Relaxed structures: TiMo8

Films of TiMo8 with (100) faces were cut to different thicknesses. Each has the bulk's composition, and bare surfaces. Indices refer to the conventional cell of the ordered crystal (C2/m). On the cubic axes of the simpler crystal in which Ti and Mo aren't told apart, (100) is of the type {332}. The in-plane lattice was held at the bulk's, and all atoms relaxed.

The (100) surface of TiMo8 (C2/m), 6.0 Å film, relaxed in r2SCAN:
9
Lattice="4.4525 0 0 0 5.2304 0 0 0 18.3371" pbc="T T F"
Mo 2.226 2.003 6.692
Mo 0 3.335 7.329
Mo 2.226 4.801 7.881
Mo 0 0.951 8.454
Ti 2.226 2.377 9.169
Mo 0 3.802 9.883
Mo 2.226 5.183 10.456
Mo 0 1.419 11.008
Mo 2.226 2.751 11.645

The (100) surface of TiMo8 (C2/m), 6.0 Å film, relaxed in PBEsol:
9
Lattice="4.4201 0 0 0 5.1917 0 0 0 18.3371" pbc="T T F"
Mo 2.21 1.985 6.711
Mo 0 3.31 7.337
Mo 2.21 4.762 7.881
Mo 0 0.94 8.451
Ti 2.21 2.359 9.169
Mo 0 3.778 9.886
Mo 2.21 5.148 10.456
Mo 0 1.408 11
Mo 2.21 2.733 11.626

The (100) surface of TiMo8 (C2/m), 12.0 Å film, relaxed in r2SCAN:
18
Lattice="4.4525 0 0 0 5.2304 0 0 0 24.3326" pbc="T T F"
Mo 2.226 1.973 6.683
Mo 0 3.292 7.296
Mo 2.226 4.826 7.854
Mo 0 0.941 8.441
Ti 2.226 2.389 9.138
Mo 0 3.811 9.807
Mo 2.226 5.199 10.482
Mo 0 1.433 11.141
Mo 2.226 2.851 11.828
Mo 0 4.279 12.505
Mo 2.226 0.467 13.191
Mo 0 1.931 13.851
Mo 2.226 3.319 14.526
Ti 0 4.741 15.195
Mo 2.226 0.959 15.892
Mo 0 2.304 16.479
Mo 2.226 3.838 17.036
Mo 0 5.157 17.65

The (100) surface of TiMo8 (C2/m), 12.0 Å film, relaxed in PBEsol:
18
Lattice="4.4201 0 0 0 5.1917 0 0 0 24.3326" pbc="T T F"
Mo 2.21 1.953 6.72
Mo 0 3.262 7.32
Mo 2.21 4.782 7.876
Mo 0 0.932 8.463
Ti 2.21 2.371 9.165
Mo 0 3.783 9.824
Mo 2.21 5.166 10.495
Mo 0 1.422 11.149
Mo 2.21 2.83 11.829
Mo 0 4.247 12.504
Mo 2.21 0.464 13.184
Mo 0 1.912 13.838
Mo 2.21 3.294 14.508
Ti 0 4.706 15.168
Mo 2.21 0.954 15.87
Mo 0 2.295 16.457
Mo 2.21 3.815 17.012
Mo 0 5.124 17.613

The (100) surface of TiMo8 (C2/m), 18.0 Å film, relaxed in r2SCAN:
27
Lattice="4.4525 0 0 0 5.2304 0 0 0 30.3282" pbc="T T F"
Mo 2.226 1.968 6.664
Mo 0 3.283 7.28
Mo 2.226 4.817 7.833
Mo 0 0.928 8.417
Ti 2.226 2.383 9.116
Mo 0 3.802 9.794
Mo 2.226 5.193 10.466
Mo 0 1.429 11.123
Mo 2.226 2.841 11.814
Mo 0 4.275 12.481
Mo 2.226 0.458 13.169
Mo 0 1.93 13.827
Mo 2.226 3.312 14.493
Ti 0 4.753 15.164
Mo 2.226 0.964 15.836
Mo 0 2.347 16.502
Mo 2.226 3.819 17.159
Mo 0 0.001 17.847
Mo 2.226 1.435 18.514
Mo 0 2.848 19.205
Mo 2.226 4.314 19.863
Mo 0 0.474 20.535
Ti 2.226 1.894 21.212
Mo 0 3.348 21.911
Mo 2.226 4.69 22.495
Mo 0 0.994 23.048
Mo 2.226 2.309 23.664

The (100) surface of TiMo8 (C2/m), 18.0 Å film, relaxed in PBEsol:
27
Lattice="4.4201 0 0 0 5.1917 0 0 0 30.3282" pbc="T T F"
Mo 2.21 1.952 6.722
Mo 0 3.257 7.324
Mo 2.21 4.778 7.876
Mo 0 0.922 8.459
Ti 2.21 2.367 9.164
Mo 0 3.776 9.831
Mo 2.21 5.162 10.498
Mo 0 1.419 11.15
Mo 2.21 2.821 11.835
Mo 0 4.244 12.5
Mo 2.21 0.457 13.179
Mo 0 1.909 13.835
Mo 2.21 3.291 14.498
Ti 0 4.718 15.164
Mo 2.21 0.953 15.83
Mo 0 2.335 16.493
Mo 2.21 3.787 17.149
Mo 0 0.001 17.828
Mo 2.21 1.424 18.493
Mo 0 2.826 19.179
Mo 2.21 4.274 19.831
Mo 0 0.469 20.497
Ti 2.21 1.878 21.164
Mo 0 3.323 21.869
Mo 2.21 4.659 22.452
Mo 0 0.987 23.005
Mo 2.21 2.293 23.606
